Relaxed structures: R-3 ZnPtF6(01-12) on P212121 Ag2GeO3(010)

2 cells of ZnPtF6(01-12) on 1 of Ag2GeO3(010), with [2-1-10] along [100]; the film is strained by −2.6% and −4.8% in the plane and +1.6% along its normal. The learned potential PET-MAD placed the film on the substrate, for up to three pairs of terminations. DFT then relaxed up to 6 Å on each side of the interface, with the rest of the substrate held and the rest of the film rigid, and the same atoms of each slab alone.

The interface (28 Ag, 60 F, 14 Ge, 42 O, 10 Pt and 10 Zn atoms), relaxed in r2SCAN+rVV10:
164
Lattice="4.6517 0 0 0 10.4887 0 0 0 57.6" pbc="T T F"
O 0.366 6.153 6.883
Ag 2.047 7.225 7.416
Ge 4.376 5.913 8.458
O 3.177 4.633 8.604
O 3.622 7.516 8.835
Ag 0.585 9.147 8.796
O 0.866 5.697 9.822
O 1.341 2.867 9.974
Ge 2.114 4.421 10.004
Ag 2.701 1.278 10.116
O 4.02 10.147 10.401
Ag 2.34 7.885 10.525
O 2.906 4.716 11.531
Ag 4.555 2.889 11.707
Ag 4.2 6.387 11.935
Ge 0.095 9.814 11.94
O 0.832 8.23 12.042
O 1.286 0.6 12.245
O 3.612 9.851 13.313
O 3.252 2.217 13.525
Ge 2.432 0.672 13.599
Ag 1.905 3.928 13.618
Ag 2.239 7.612 13.764
O 0.688 5.657 13.888
O 1.638 0.413 15.112
Ag 0.087 2.368 15.237
Ge 4.545 5.916 15.402
Ag 0.421 9.172 15.382
O 3.725 7.462 15.476
O 3.365 4.606 15.688
O 1.039 5.882 16.778
O 1.399 3.027 16.991
Ag 2.747 1.316 17.084
Ge 2.22 4.573 17.064
Ag 2.413 8.121 17.229
O 3.964 10.076 17.354
O 3.014 4.832 18.578
Ag 4.565 2.877 18.703
Ag 4.231 6.561 18.848
O 0.927 8.271 18.941
Ge 0.106 9.817 18.867
O 1.286 0.638 19.153
O 3.612 9.851 20.244
Ge 2.432 0.672 20.529
O 3.252 2.217 20.456
Ag 1.905 3.928 20.549
Ag 2.239 7.612 20.694
O 0.688 5.657 20.819
O 1.638 0.413 22.043
Ag 0.087 2.368 22.168
Ge 4.545 5.916 22.333
Ag 0.421 9.172 22.313
O 3.725 7.462 22.406
O 3.365 4.606 22.618
O 1.039 5.882 23.709
O 1.399 3.027 23.921
Ag 2.747 1.316 24.014
Ge 2.22 4.573 23.995
Ag 2.413 8.121 24.159
O 3.964 10.076 24.284
O 3.014 4.832 25.508
Ag 4.565 2.877 25.633
Ag 4.231 6.561 25.778
Ge 0.106 9.817 25.798
O 0.927 8.271 25.871
O 1.286 0.638 26.084
O 3.606 9.873 27.161
O 3.14 2.27 27.311
Ge 2.427 0.681 27.424
Ag 1.904 4.178 27.479
Ag 2.352 7.655 27.781
O 0.744 5.947 27.949
Ag 0.015 2.595 28.772
O 1.624 0.385 28.926
Ag 0.391 9.255 29.351
Ge 0.013 6.158 29.522
O 3.779 7.644 29.626
O 3.521 4.798 29.679
O 1.549 3.03 30.197
Ag 2.894 1.128 30.53
O 1.173 5.894 30.85
Ge 2.247 4.518 30.869
Ag 4.641 2.951 31.707
O 2.831 3.92 32.403
F 3.822 0.693 32.508
F 3.762 6.531 32.633
F 1.464 1.679 33.592
F 1.472 6.937 33.63
F 0.767 9.534 33.57
F 0.513 4.334 33.762
Zn 2.298 3.482 34.215
Pt 4.603 0.673 34.283
Pt 4.526 6.073 34.324
Zn 2.186 8.528 34.44
F 3.806 2.327 34.881
F 3.906 7.8 34.939
F 3.027 10.236 34.916
F 2.959 5.185 35.017
F 0.717 0.531 36.075
F 0.671 5.73 36.094
F 1.556 3.137 36.15
F 1.439 8.377 36.244
F 2.976 1.212 37.327
F 3.849 3.801 37.303
F 3.829 9.074 37.333
F 2.974 6.466 37.351
Zn 4.598 0.295 37.957
Pt 2.27 2.901 37.95
Zn 4.594 5.515 37.951
Pt 2.263 8.146 37.984
F 0.684 1.999 38.604
F 1.541 4.573 38.597
F 0.684 7.243 38.604
F 1.541 9.818 38.597
F 3.037 2.677 39.738
F 3.037 7.921 39.738
F 3.829 0.047 39.838
F 3.829 5.291 39.838
F 1.529 0.721 40.97
F 0.671 3.392 40.975
F 1.529 5.965 40.97
F 0.671 8.636 40.975
Zn 2.267 2.439 41.618
Pt 4.596 5.06 41.619
Zn 2.267 7.684 41.618
Pt 4.596 10.305 41.619
F 3.867 1.486 42.259
F 3.01 4.156 42.265
F 3.867 6.73 42.259
F 3.01 9.4 42.265
F 0.711 4.834 43.399
F 0.711 10.079 43.399
F 1.503 2.204 43.499
F 1.503 7.449 43.499
F 2.997 0.305 44.636
F 3.855 2.878 44.631
F 2.997 5.549 44.636
F 3.855 8.123 44.631
Pt 2.272 1.976 45.263
Zn 4.577 4.588 45.317
Pt 2.272 7.22 45.263
Zn 4.577 9.832 45.317
F 0.712 1.051 45.938
F 1.56 3.658 45.915
F 0.712 6.295 45.938
F 1.56 8.902 45.915
F 3.088 1.731 47.014
F 3.088 6.975 47.014
F 3.841 4.356 47.215
F 3.841 9.601 47.215
F 0.674 2.355 48.4
F 1.52 4.991 48.421
F 0.674 7.599 48.4
F 1.52 10.235 48.421
Zn 2.375 1.449 48.822
Zn 2.375 6.694 48.822
Pt 4.596 4.041 49.034
Pt 4.596 9.286 49.034
F 3.847 0.47 49.69
F 3.032 3.078 49.66
F 3.847 5.715 49.69
F 3.032 8.323 49.66
F 0.675 3.75 50.752
F 0.675 8.994 50.752

The strained slab of R-3 ZnPtF6(01-12) alone (60 F, 10 Pt and 10 Zn atoms), relaxed in r2SCAN+rVV10:
80
Lattice="4.6517 0 0 0 10.4887 0 0 0 32" pbc="T T F"
F 3.86 1.105 6.874
F 3.86 6.351 6.874
F 0.695 4.376 7.926
F 0.695 9.62 7.927
F 1.504 1.765 7.967
F 1.504 7.01 7.967
Pt 4.591 0.799 8.59
Pt 4.591 6.044 8.59
Zn 2.156 3.392 8.797
Zn 2.156 8.636 8.797
F 3.853 2.484 9.217
F 3.012 5.09 9.19
F 3.854 7.728 9.216
F 3.013 10.334 9.191
F 0.682 0.473 10.413
F 0.682 5.72 10.414
F 1.45 3.109 10.609
F 1.45 8.353 10.609
F 2.969 1.189 11.711
F 3.818 3.795 11.688
F 2.969 6.434 11.711
F 3.818 9.039 11.687
Zn 4.609 0.259 12.291
Zn 4.609 5.503 12.291
Pt 2.261 2.87 12.357
Pt 2.261 8.114 12.357
F 0.68 1.967 12.985
F 1.537 4.541 12.978
F 0.68 7.211 12.985
F 1.537 9.786 12.978
F 3.033 2.645 14.119
F 3.033 7.889 14.119
F 3.825 0.015 14.218
F 3.825 5.259 14.218
F 1.525 0.689 15.35
F 0.667 3.36 15.355
F 1.525 5.934 15.35
F 0.667 8.604 15.355
Zn 2.263 2.407 15.998
Pt 4.592 5.028 15.999
Zn 2.263 7.652 15.998
Pt 4.592 10.273 15.999
F 3.863 1.454 16.639
F 3.006 4.124 16.646
F 3.863 6.699 16.639
F 3.006 9.368 16.646
F 0.707 4.802 17.78
F 0.707 10.047 17.78
F 1.499 2.172 17.879
F 1.499 7.417 17.879
F 2.993 0.273 19.016
F 3.851 2.846 19.011
F 2.993 5.517 19.016
F 3.851 8.091 19.011
Pt 2.268 1.944 19.643
Pt 2.268 7.188 19.643
Zn 4.573 4.556 19.697
Zn 4.573 9.8 19.697
F 0.708 1.019 20.318
F 1.556 3.626 20.295
F 0.708 6.263 20.318
F 1.556 8.87 20.295
F 3.084 1.699 21.394
F 3.084 6.943 21.394
F 3.837 4.324 21.595
F 3.837 9.569 21.595
F 0.67 2.323 22.78
F 1.516 4.959 22.802
F 0.67 7.567 22.78
F 1.516 10.203 22.802
Zn 2.371 1.417 23.203
Zn 2.371 6.661 23.203
Pt 4.592 4.009 23.415
Pt 4.592 9.254 23.415
F 3.028 3.046 24.041
F 3.028 8.291 24.041
F 3.843 0.438 24.07
F 3.843 5.683 24.07
F 0.671 3.718 25.133
F 0.671 8.962 25.133

The interface (28 Ag, 60 F, 14 Ge, 42 O, 10 Pt and 10 Zn atoms), relaxed in r2SCAN+rVV10:
164
Lattice="4.6517 0 0 0 10.4887 0 0 0 56" pbc="T T F"
O 1.635 3.17 6.607
O 1.607 6.218 6.554
Ag 2.8 1.404 6.913
Ag 2.659 8.108 6.983
Ge 2.194 4.722 7.066
O 3.817 10.026 7.154
O 3.381 4.699 8.317
Ag 0.121 2.849 8.462
Ag 4.412 6.551 8.554
Ge 0.042 9.819 8.638
O 0.911 8.332 8.778
O 1.199 0.668 8.94
O 3.561 9.875 10.027
O 3.233 2.212 10.211
Ge 2.387 0.69 10.296
Ag 1.97 3.945 10.352
Ag 2.282 7.648 10.445
O 0.728 5.638 10.631
O 1.638 0.413 11.823
Ag 0.087 2.368 11.948
Ge 4.545 5.916 12.113
Ag 0.421 9.172 12.093
O 3.725 7.462 12.187
O 3.365 4.606 12.399
O 1.039 5.882 13.489
O 1.399 3.027 13.702
Ag 2.747 1.316 13.795
Ge 2.22 4.573 13.775
Ag 2.413 8.121 13.94
O 3.964 10.076 14.065
O 3.014 4.832 15.289
Ag 4.565 2.877 15.414
Ag 4.231 6.561 15.559
Ge 0.106 9.817 15.578
O 0.927 8.271 15.652
O 1.286 0.638 15.864
O 3.612 9.851 16.955
Ge 2.432 0.672 17.241
O 3.252 2.217 17.167
Ag 1.905 3.928 17.26
Ag 2.239 7.612 17.405
O 0.688 5.657 17.53
O 1.638 0.413 18.754
Ag 0.087 2.368 18.879
Ge 4.545 5.916 19.044
Ag 0.421 9.172 19.024
O 3.725 7.462 19.117
O 3.365 4.606 19.329
O 1.039 5.882 20.42
O 1.399 3.027 20.632
Ag 2.747 1.316 20.726
Ge 2.22 4.573 20.706
Ag 2.413 8.121 20.871
O 3.964 10.076 20.995
O 3.014 4.832 22.219
Ag 4.565 2.877 22.344
Ag 4.231 6.561 22.489
Ge 0.106 9.817 22.509
O 0.927 8.271 22.582
O 1.286 0.638 22.795
O 3.612 9.851 23.885
O 3.252 2.217 24.098
Ge 2.432 0.672 24.171
Ag 1.905 3.928 24.191
Ag 2.239 7.612 24.336
O 0.688 5.657 24.461
O 1.641 0.416 25.683
Ag 0.033 2.376 25.834
Ge 4.568 5.916 25.976
Ag 0.398 9.206 25.983
O 3.752 7.463 26.057
O 3.365 4.628 26.173
O 1.083 5.864 27.331
O 1.405 3.032 27.466
Ge 2.259 4.538 27.581
Ag 2.62 1.305 27.768
Ag 2.397 8.073 27.758
O 3.742 10.029 27.983
O 3.172 4.758 29.022
Ge 0.217 9.986 29.315
Ag 4.363 2.862 29.353
Ag 4.303 6.625 29.357
O 0.955 8.409 29.368
O 0.917 1.022 29.676
F 3.824 9.645 30.832
F 4.406 4.65 31.239
F 2.739 1.436 32.132
F 2.002 3.986 32.246
F 2.722 6.61 32.175
F 1.764 9.265 32.201
Pt 3.409 10.21 32.785
Pt 3.529 4.981 32.906
Zn 1.277 2.353 33.056
Zn 1.254 7.642 33.069
F 0.393 0.671 33.354
F 4.131 8.499 33.4
F 0.435 5.953 33.528
F 4.281 3.319 33.558
F 2.79 0.139 34.694
F 2.731 5.336 34.681
F 1.985 2.706 34.862
F 1.98 7.963 34.862
F 4.272 7.265 35.948
F 4.277 2.019 35.951
F 0.469 4.628 35.98
F 0.476 9.867 35.966
Zn 3.491 0.312 36.558
Pt 1.183 2.943 36.617
Zn 3.491 5.557 36.574
Pt 1.182 8.19 36.618
F 1.908 1.273 37.241
F 2.764 3.847 37.248
F 1.908 6.517 37.241
F 2.764 9.092 37.248
F 0.412 3.169 38.382
F 0.412 8.413 38.382
F 4.272 0.554 38.481
F 4.272 5.799 38.481
F 2.778 2.454 39.618
F 1.919 5.125 39.613
F 2.778 7.699 39.618
F 1.919 10.369 39.613
Pt 3.505 0.785 40.262
Zn 1.182 3.406 40.261
Pt 3.505 6.03 40.262
Zn 1.182 8.651 40.261
F 0.438 1.69 40.909
F 4.234 4.36 40.902
F 0.438 6.934 40.909
F 4.234 9.604 40.902
F 2.738 1.012 42.043
F 2.738 6.256 42.043
F 1.946 3.641 42.142
F 1.946 8.886 42.142
F 0.452 0.297 43.279
F 4.245 2.967 43.274
F 0.452 5.541 43.279
F 4.245 8.212 43.274
Pt 1.176 3.87 43.907
Pt 1.176 9.114 43.907
Zn 3.523 1.258 43.96
Zn 3.523 6.502 43.96
F 1.889 2.188 44.558
F 2.737 4.795 44.581
F 1.889 7.433 44.558
F 2.737 10.039 44.581
F 0.36 4.115 45.657
F 0.36 9.36 45.657
F 4.26 1.49 45.858
F 4.26 6.734 45.858
F 2.775 3.491 47.043
F 2.775 8.735 47.043
F 1.929 0.855 47.065
F 1.929 6.099 47.065
Zn 1.073 4.397 47.466
Zn 1.073 9.641 47.466
Pt 3.504 1.805 47.677
Pt 3.504 7.049 47.677
F 4.254 0.131 48.333
F 0.417 2.768 48.304
F 4.254 5.376 48.333
F 0.417 8.012 48.304
F 2.773 2.096 49.396
F 2.773 7.34 49.396
